Relaxed surfaces of NaSc6SiBr12 (R-3)

Miller indices refer to the conventional cell with roughly a = 14.0 Å, c = 9.9 Å. A slab's termination, or an adsorbate's site, needn't be the most stable one. Unless it was free, the lattice is the bulk crystal's, which may come from another functional.

A (11-20) slab (48 Br, 4 Na, 24 Sc and 4 Si atoms), relaxed in r2SCAN:
80
Lattice="10.4 0 0 2.113 15.2915 0 0 0 29.3957" pbc="T T F"
Br 7.546 4.468 7.544
Br 3.403 12.114 7.544
Br 10.407 2.113 8.524
Br 6.264 9.759 8.524
Br 6.765 1.097 9.042
Br 2.622 8.743 9.042
Sc 9.611 4.532 9.262
Sc 5.467 12.178 9.262
Br 9.123 7.18 9.58
Br 4.98 14.826 9.58
Sc 6.357 3.66 9.775
Sc 2.213 11.305 9.775
Br 5.445 6.251 10.2
Br 11.702 13.897 10.2
Br 1.559 4.849 10.594
Br 7.815 12.495 10.594
Sc 8.952 1.396 10.668
Sc 4.809 9.042 10.668
Na 5.199 0.004 11.204
Na 11.455 7.65 11.204
Si 8.341 3.816 11.319
Si 4.198 11.461 11.319
Br 4.677 2.83 11.71
Sc 7.719 6.279 11.74
Br 10.933 10.476 11.71
Sc 3.575 13.924 11.74
Br 0.797 1.379 12.241
Br 7.054 9.025 12.241
Sc 10.451 4.051 12.73
Sc 6.307 11.697 12.73
Br 7.551 0.432 12.812
Br 3.407 8.078 12.812
Sc 6.915 3.011 13.269
Sc 2.771 10.657 13.269
Br 9.839 6.614 13.365
Br 5.696 14.26 13.365
Br 6.166 5.539 13.983
Br 2.023 13.185 13.983
Br 2.317 4.411 14.399
Br 8.574 12.057 14.399
Br 9.139 3.234 14.997
Br 4.996 10.88 14.997
Br 5.29 2.107 15.412
Br 11.547 9.752 15.412
Br 1.617 1.031 16.031
Br 7.874 8.677 16.031
Sc 4.541 4.635 16.127
Sc 10.798 12.281 16.127
Br 3.906 7.214 16.584
Br 10.162 14.86 16.584
Sc 1.006 3.595 16.666
Sc 7.262 11.241 16.666
Br 10.659 6.267 17.154
Br 6.516 13.912 17.154
Sc 3.737 1.367 17.656
Br 6.779 4.816 17.686
Sc 9.994 9.013 17.656
Br 2.636 12.461 17.686
Si 3.115 3.83 18.076
Si 9.372 11.476 18.076
Na 6.258 7.642 18.192
Na 2.114 15.287 18.192
Sc 2.504 6.249 18.728
Sc 8.761 13.895 18.728
Br 9.898 2.797 18.801
Br 5.754 10.442 18.801
Br 6.011 1.394 19.196
Br 1.868 9.04 19.196
Sc 5.1 3.986 19.62
Sc 11.356 11.632 19.62
Br 2.333 0.465 19.815
Br 8.59 8.111 19.815
Sc 1.846 3.113 20.134
Sc 8.102 10.759 20.134
Br 4.691 6.549 20.354
Br 10.948 14.195 20.354
Br 1.049 5.532 20.871
Br 7.306 13.178 20.871
Br 3.91 3.178 21.851
Br 10.167 10.823 21.851

A (11-20) slab with CO added as an adsorbate (48 Br, 1 C, 4 Na, 1 O, 24 Sc and 4 Si atoms), relaxed in r2SCAN with the first 62 atoms held:
82
Lattice="10.4 0 0 2.113 15.2915 0 0 0 29.3957" pbc="T T F"
Br 7.546 4.468 6.294
Br 3.403 12.114 6.294
Br 10.407 2.113 7.274
Br 6.264 9.759 7.274
Br 6.765 1.097 7.792
Br 2.622 8.743 7.792
Sc 9.611 4.532 8.012
Sc 5.467 12.178 8.012
Br 9.123 7.18 8.33
Br 4.98 14.826 8.33
Sc 6.357 3.66 8.525
Sc 2.213 11.305 8.525
Br 5.445 6.251 8.95
Br 11.702 13.897 8.95
Br 1.559 4.849 9.344
Br 7.815 12.495 9.344
Sc 8.952 1.396 9.418
Sc 4.809 9.042 9.418
Na 5.199 0.004 9.954
Na 11.455 7.65 9.954
Si 8.341 3.816 10.069
Si 4.198 11.461 10.069
Br 4.677 2.83 10.46
Sc 7.719 6.279 10.49
Br 10.933 10.476 10.46
Sc 3.575 13.924 10.49
Br 0.797 1.379 10.991
Br 7.054 9.025 10.991
Sc 10.451 4.051 11.48
Sc 6.307 11.697 11.48
Br 7.551 0.432 11.562
Br 3.407 8.078 11.562
Sc 6.915 3.011 12.019
Sc 2.771 10.657 12.019
Br 9.839 6.614 12.115
Br 5.696 14.26 12.115
Br 6.166 5.539 12.733
Br 2.023 13.185 12.733
Br 2.317 4.411 13.149
Br 8.574 12.057 13.149
Br 9.139 3.234 13.747
Br 4.996 10.88 13.747
Br 5.29 2.107 14.162
Br 11.547 9.752 14.162
Br 1.617 1.031 14.781
Br 7.874 8.677 14.781
Sc 4.541 4.635 14.877
Sc 10.798 12.281 14.877
Br 3.906 7.214 15.334
Br 10.162 14.86 15.334
Sc 1.006 3.595 15.416
Sc 7.262 11.241 15.416
Br 10.659 6.267 15.904
Br 6.516 13.912 15.904
Sc 3.737 1.367 16.406
Br 6.779 4.816 16.436
Sc 9.994 9.013 16.406
Br 2.636 12.461 16.436
Si 3.115 3.83 16.826
Si 9.372 11.476 16.826
Na 6.258 7.642 16.942
Na 2.114 15.287 16.942
Br 9.896 2.797 17.548
Sc 2.501 6.25 17.479
Br 5.744 10.442 17.538
Sc 8.768 13.896 17.484
Br 6.008 1.398 17.94
Br 1.846 9.012 17.941
Sc 5.1 3.986 18.371
Sc 11.398 11.638 18.432
Br 2.33 0.461 18.565
Br 8.581 8.111 18.556
Sc 1.844 3.11 18.883
Sc 8.093 10.761 18.883
Br 4.689 6.549 19.103
Br 10.906 14.238 19.105
Br 1.049 5.527 19.623
Br 7.283 13.181 19.604
C 2.865 11.78 19.856
Br 3.909 3.174 20.6
Br 10.086 10.813 20.63
O 3.744 11.844 20.562

A (11-20) slab with CO added as an adsorbate (48 Br, 1 C, 4 Na, 1 O, 24 Sc and 4 Si atoms), relaxed in r2SCAN with the first 62 atoms held:
82
Lattice="10.4 0 0 2.113 15.2915 0 0 0 29.3957" pbc="T T F"
Br 7.546 4.468 6.294
Br 3.403 12.114 6.294
Br 10.407 2.113 7.274
Br 6.264 9.759 7.274
Br 6.765 1.097 7.792
Br 2.622 8.743 7.792
Sc 9.611 4.532 8.012
Sc 5.467 12.178 8.012
Br 9.123 7.18 8.33
Br 4.98 14.826 8.33
Sc 6.357 3.66 8.525
Sc 2.213 11.305 8.525
Br 5.445 6.251 8.95
Br 11.702 13.897 8.95
Br 1.559 4.849 9.344
Br 7.815 12.495 9.344
Sc 8.952 1.396 9.418
Sc 4.809 9.042 9.418
Na 5.199 0.004 9.954
Na 11.455 7.65 9.954
Si 8.341 3.816 10.069
Si 4.198 11.461 10.069
Br 4.677 2.83 10.46
Sc 7.719 6.279 10.49
Br 10.933 10.476 10.46
Sc 3.575 13.924 10.49
Br 0.797 1.379 10.991
Br 7.054 9.025 10.991
Sc 10.451 4.051 11.48
Sc 6.307 11.697 11.48
Br 7.551 0.432 11.562
Br 3.407 8.078 11.562
Sc 6.915 3.011 12.019
Sc 2.771 10.657 12.019
Br 9.839 6.614 12.115
Br 5.696 14.26 12.115
Br 6.166 5.539 12.733
Br 2.023 13.185 12.733
Br 2.317 4.411 13.149
Br 8.574 12.057 13.149
Br 9.139 3.234 13.747
Br 4.996 10.88 13.747
Br 5.29 2.107 14.162
Br 11.547 9.752 14.162
Br 1.617 1.031 14.781
Br 7.874 8.677 14.781
Sc 4.541 4.635 14.877
Sc 10.798 12.281 14.877
Br 3.906 7.214 15.334
Br 10.162 14.86 15.334
Sc 1.006 3.595 15.416
Sc 7.262 11.241 15.416
Br 10.659 6.267 15.904
Br 6.516 13.912 15.904
Sc 3.737 1.367 16.406
Br 6.779 4.816 16.436
Sc 9.994 9.013 16.406
Br 2.636 12.461 16.436
Si 3.115 3.83 16.826
Si 9.372 11.476 16.826
Na 6.258 7.642 16.942
Na 2.114 15.287 16.942
Br 9.886 2.803 17.509
Sc 2.5 6.245 17.487
Sc 8.762 13.896 17.478
Br 5.754 10.444 17.551
Br 6.021 1.396 17.932
Br 1.873 9.046 17.936
Sc 5.099 3.983 18.373
Sc 11.358 11.631 18.37
Br 2.362 0.439 18.533
Br 8.59 8.112 18.564
Sc 1.815 3.091 18.935
Sc 8.103 10.759 18.884
Br 4.696 6.55 19.099
Br 10.952 14.197 19.104
Br 1.061 5.578 19.615
Br 7.311 13.179 19.624
Br 3.963 3.182 20.602
Br 10.169 10.822 20.6
C 0.611 2.391 20.829
O 10.437 2.06 21.744

A (11-20) slab with CO added as an adsorbate (48 Br, 1 C, 4 Na, 1 O, 24 Sc and 4 Si atoms), relaxed in r2SCAN with the first 62 atoms held:
82
Lattice="10.4 0 0 2.113 15.2915 0 0 0 29.3957" pbc="T T F"
Br 7.546 4.468 6.294
Br 3.403 12.114 6.294
Br 10.407 2.113 7.274
Br 6.264 9.759 7.274
Br 6.765 1.097 7.792
Br 2.622 8.743 7.792
Sc 9.611 4.532 8.012
Sc 5.467 12.178 8.012
Br 9.123 7.18 8.33
Br 4.98 14.826 8.33
Sc 6.357 3.66 8.525
Sc 2.213 11.305 8.525
Br 5.445 6.251 8.95
Br 11.702 13.897 8.95
Br 1.559 4.849 9.344
Br 7.815 12.495 9.344
Sc 8.952 1.396 9.418
Sc 4.809 9.042 9.418
Na 5.199 0.004 9.954
Na 11.455 7.65 9.954
Si 8.341 3.816 10.069
Si 4.198 11.461 10.069
Br 4.677 2.83 10.46
Sc 7.719 6.279 10.49
Br 10.933 10.476 10.46
Sc 3.575 13.924 10.49
Br 0.797 1.379 10.991
Br 7.054 9.025 10.991
Sc 10.451 4.051 11.48
Sc 6.307 11.697 11.48
Br 7.551 0.432 11.562
Br 3.407 8.078 11.562
Sc 6.915 3.011 12.019
Sc 2.771 10.657 12.019
Br 9.839 6.614 12.115
Br 5.696 14.26 12.115
Br 6.166 5.539 12.733
Br 2.023 13.185 12.733
Br 2.317 4.411 13.149
Br 8.574 12.057 13.149
Br 9.139 3.234 13.747
Br 4.996 10.88 13.747
Br 5.29 2.107 14.162
Br 11.547 9.752 14.162
Br 1.617 1.031 14.781
Br 7.874 8.677 14.781
Sc 4.541 4.635 14.877
Sc 10.798 12.281 14.877
Br 3.906 7.214 15.334
Br 10.162 14.86 15.334
Sc 1.006 3.595 15.416
Sc 7.262 11.241 15.416
Br 10.659 6.267 15.904
Br 6.516 13.912 15.904
Sc 3.737 1.367 16.406
Br 6.779 4.816 16.436
Sc 9.994 9.013 16.406
Br 2.636 12.461 16.436
Si 3.115 3.83 16.826
Si 9.372 11.476 16.826
Na 6.258 7.642 16.942
Na 2.114 15.287 16.942
Sc 2.503 6.248 17.478
Br 5.743 10.437 17.545
Sc 8.762 13.894 17.476
Br 9.897 2.797 17.55
Br 6.01 1.396 17.943
Br 1.855 9.022 17.943
Sc 5.1 3.984 18.37
Sc 11.377 11.639 18.405
Br 2.33 0.461 18.567
Br 8.583 8.11 18.561
Sc 1.845 3.113 18.883
Sc 8.094 10.76 18.88
Br 4.691 6.549 19.104
Br 10.924 14.216 19.105
Br 1.05 5.529 19.624
Br 7.289 13.18 19.611
O 2.955 11.734 19.812
C 3.891 11.63 20.442
Br 3.91 3.175 20.601
Br 10.118 10.818 20.615
